Relaxed structures from a DFT study of one Mg atom on free-standing monolayer h-BN with a six-atom hole (one ring) whose 6 rim atoms each carry one H

They can include metastable forms and reference structures, such as a clean host or a free molecule. Learned potentials proposed many of the starting structures, and made any amorphous part.

A slab (B33H6MgN33), relaxed in r2SCAN+rVV10:
73
Lattice="14.9964 0 0 -7.4982 12.9873 0 0 0 14" pbc="T T F"
H 1.494 0.87 5.424
B 2.527 1.464 5.527
H 7.49 11.258 5.453
N -4.946 11.512 5.509
H -5.816 12.014 5.468
N 3.75 0.73 5.56
H 13.495 0.865 5.607
B 5.002 1.448 5.623
H -0.005 1.947 5.627
N 2.503 2.889 5.599
N 4.997 2.889 5.647
N -0.005 2.952 5.641
B 1.247 3.619 5.631
B 3.751 3.614 5.641
B 8.744 7.93 5.633
N -3.749 9.374 5.615
N 6.247 9.374 5.623
N 8.74 9.373 5.575
B -4.996 10.096 5.561
B -2.501 10.101 5.63
B 7.493 10.065 5.55
N -2.495 11.545 5.612
B -3.744 12.264 5.555
B -1.251 12.267 5.649
N 6.246 0.724 5.654
N 8.74 0.724 5.697
N 11.238 0.73 5.686
B 7.493 1.446 5.683
B 9.985 1.448 5.699
B 12.46 1.463 5.658
N 7.493 2.889 5.689
N 9.989 2.89 5.702
N 12.484 2.889 5.676
B -1.256 3.619 5.666
B 6.246 3.61 5.675
B 8.74 3.611 5.697
B 11.236 3.614 5.694
N -1.258 5.06 5.679
N 1.249 5.06 5.661
N 3.747 5.054 5.669
N 6.245 5.052 5.682
N 8.742 5.052 5.69
N 11.24 5.054 5.692
B -2.506 5.777 5.684
B -0.005 5.777 5.676
B 2.496 5.777 5.67
B 4.995 5.773 5.678
B 7.493 5.771 5.68
B 9.992 5.773 5.683
N -2.504 7.217 5.674
N -0.005 7.219 5.684
N 2.494 7.217 5.683
N 4.994 7.214 5.678
N 7.494 7.213 5.658
N 9.993 7.214 5.658
B -3.752 7.936 5.65
B -1.254 7.939 5.675
B 1.244 7.939 5.686
B 3.742 7.935 5.679
B 6.243 7.93 5.656
N -1.253 9.38 5.665
N 1.243 9.38 5.69
N 3.739 9.374 5.678
B -0.005 10.102 5.678
B 2.492 10.101 5.689
B 4.987 10.096 5.655
N -0.005 11.545 5.677
N 2.486 11.545 5.693
N 4.939 11.513 5.67
H 5.809 12.016 5.66
B 1.241 12.267 5.691
B 3.735 12.264 5.684
Mg -7.262 12.889 8.576

A slab (B33H6MgN33), relaxed in r2SCAN+rVV10:
73
Lattice="14.9964 0 0 -7.4982 12.9873 0 0 0 14" pbc="T T F"
H 1.494 0.864 5.404
B 2.526 1.458 5.513
H 7.49 11.254 5.493
N -4.948 11.507 5.531
H -5.818 12.009 5.497
N 3.748 0.724 5.557
N 6.245 0.719 5.64
H 13.494 0.858 5.572
B 5 1.442 5.613
B 12.459 1.457 5.623
H -0.006 1.942 5.576
N -0.006 2.947 5.595
N 2.502 2.883 5.576
N 4.996 2.884 5.632
N 12.483 2.883 5.636
B -1.257 3.613 5.625
B 1.246 3.614 5.597
B 3.75 3.608 5.622
N 3.745 5.048 5.649
N -1.26 5.055 5.645
N 1.247 5.055 5.631
B -0.006 5.771 5.645
B 2.495 5.771 5.647
N 9.992 7.208 5.649
B -3.753 7.93 5.641
B 8.743 7.924 5.634
N -3.75 9.368 5.617
N -1.254 9.375 5.65
N 6.246 9.368 5.631
N 8.739 9.368 5.59
B -4.997 10.09 5.576
B -2.503 10.095 5.625
B 7.491 10.06 5.572
N -2.497 11.539 5.609
B -3.745 12.258 5.561
B -1.253 12.261 5.636
N 8.739 0.719 5.672
N 11.237 0.724 5.658
B 7.492 1.44 5.662
B 9.984 1.442 5.67
N 7.492 2.883 5.667
N 9.988 2.884 5.67
B 6.245 3.605 5.657
B 8.739 3.605 5.672
B 11.234 3.608 5.659
N 6.243 5.046 5.666
N 8.741 5.046 5.67
N 11.239 5.048 5.663
B -2.507 5.771 5.656
B 4.994 5.767 5.662
B 7.492 5.765 5.665
B 9.99 5.768 5.663
N -2.505 7.211 5.655
N -0.006 7.213 5.658
N 2.493 7.211 5.661
N 4.992 7.208 5.666
N 7.492 7.207 5.653
B -1.255 7.933 5.655
B 1.243 7.933 5.662
B 3.741 7.93 5.664
B 6.241 7.924 5.653
N 1.242 9.375 5.668
N 3.738 9.368 5.665
B -0.006 10.096 5.659
B 2.49 10.095 5.669
B 4.985 10.091 5.655
N -0.006 11.54 5.658
N 2.484 11.539 5.671
N 4.938 11.508 5.672
H 5.808 12.011 5.671
B 1.24 12.261 5.668
B 3.734 12.258 5.668
Mg -7.247 12.914 8.596

A slab (B33H6MgN33), relaxed in r2SCAN+rVV10:
73
Lattice="14.9964 0 0 -7.4982 12.9873 0 0 0 14" pbc="T T F"
H 1.467 0.843 5.417
H 13.463 0.841 5.471
B 2.499 1.44 5.518
H -0.034 1.926 5.48
N -0.034 2.931 5.516
N 3.721 0.707 5.586
N 11.209 0.707 5.625
B 4.973 1.425 5.629
B 12.431 1.44 5.559
N 2.474 2.866 5.554
N 4.968 2.867 5.636
N 12.455 2.866 5.579
B -1.285 3.596 5.564
B 1.218 3.597 5.553
B 3.722 3.591 5.613
B 11.207 3.591 5.632
N -1.287 5.037 5.611
N 1.22 5.038 5.605
N 3.718 5.031 5.643
B -2.534 5.754 5.644
B -0.034 5.754 5.623
B 2.467 5.754 5.638
B 7.464 10.043 5.642
B -5.025 10.074 5.648
H 7.464 11.238 5.586
N -4.977 11.491 5.62
N -2.524 11.522 5.647
H -5.847 11.993 5.602
B -3.773 12.241 5.614
N 6.218 0.702 5.657
N 8.711 0.702 5.671
B 7.464 1.423 5.669
B 9.956 1.425 5.653
N 7.465 2.866 5.673
N 9.961 2.867 5.654
B 6.217 3.588 5.664
B 8.712 3.588 5.672
N 6.216 5.029 5.678
N 8.713 5.029 5.681
N 11.211 5.031 5.653
B 4.966 5.75 5.671
B 7.465 5.748 5.686
B 9.963 5.75 5.675
N -2.533 7.194 5.665
N -0.034 7.196 5.655
N 2.465 7.194 5.666
N 4.965 7.19 5.686
N 7.465 7.19 5.69
N 9.964 7.191 5.681
B -3.781 7.912 5.673
B -1.283 7.916 5.665
B 1.215 7.916 5.667
B 3.713 7.912 5.68
B 6.214 7.907 5.688
B 8.715 7.907 5.681
N -3.778 9.351 5.665
N -1.282 9.357 5.672
N 1.214 9.357 5.679
N 3.71 9.351 5.683
N 6.218 9.351 5.675
N 8.711 9.351 5.661
B -2.53 10.078 5.663
B -0.034 10.079 5.675
B 2.463 10.078 5.68
B 4.958 10.074 5.677
N -0.034 11.522 5.673
N 2.457 11.522 5.672
N 4.909 11.491 5.67
H 5.78 11.993 5.662
B -1.28 12.244 5.659
B 1.213 12.244 5.672
B 3.706 12.241 5.654
Mg 0.009 0.116 8.583

A slab (B33H6MgN33), relaxed in r2SCAN+rVV10:
73
Lattice="14.9964 0 0 -7.4982 12.9873 0 0 0 14" pbc="T T F"
H 13.496 0.865 5.427
H 1.499 0.863 5.485
B 12.464 1.461 5.528
H 0 1.946 5.539
H 7.499 11.257 5.505
H 5.813 12.014 5.548
N 3.754 0.728 5.618
N 8.745 0.722 5.647
N 11.242 0.728 5.578
B 5.006 1.446 5.648
B 9.99 1.446 5.625
B 2.532 1.461 5.567
N 2.508 2.886 5.598
N 9.994 2.887 5.641
N 12.488 2.887 5.577
N 0 2.95 5.564
B -1.252 3.617 5.584
B 1.251 3.617 5.593
B 3.756 3.612 5.638
B 11.24 3.612 5.626
N -1.254 5.058 5.621
N 1.253 5.058 5.625
B -2.501 5.775 5.643
B 0 5.775 5.632
B 2.501 5.775 5.643
N 0 7.216 5.649
N 2.499 7.215 5.65
B 1.249 7.936 5.65
B 3.747 7.933 5.646
B 6.248 7.928 5.645
N 1.248 9.378 5.649
N 3.744 9.372 5.629
N 6.252 9.371 5.608
N 8.745 9.371 5.627
B -4.991 10.094 5.636
B 2.496 10.099 5.633
B 4.991 10.094 5.601
B 7.498 10.064 5.581
N -4.943 11.511 5.632
N -2.491 11.543 5.649
N 2.49 11.543 5.622
N 4.943 11.511 5.571
H -5.813 12.014 5.621
B -3.74 12.262 5.632
B 1.246 12.265 5.641
B 3.739 12.262 5.587
N 6.251 0.722 5.66
B 7.498 1.444 5.662
N 5.002 2.887 5.655
N 7.498 2.886 5.67
B 6.251 3.608 5.669
B 8.745 3.608 5.664
N 6.249 5.049 5.673
N 8.747 5.049 5.673
N 3.751 5.052 5.652
N 11.245 5.052 5.65
B 5 5.771 5.663
B 7.498 5.769 5.672
B 9.997 5.771 5.666
N -2.499 7.215 5.656
N 4.998 7.211 5.656
N 7.498 7.211 5.661
N 9.998 7.211 5.666
B -3.747 7.933 5.659
B -1.249 7.936 5.655
B 8.749 7.927 5.655
N -3.744 9.372 5.653
N -1.248 9.378 5.658
B -2.497 10.099 5.655
B 0 10.1 5.654
N 0 11.543 5.653
B -1.246 12.265 5.655
Mg 14.914 0.051 8.573
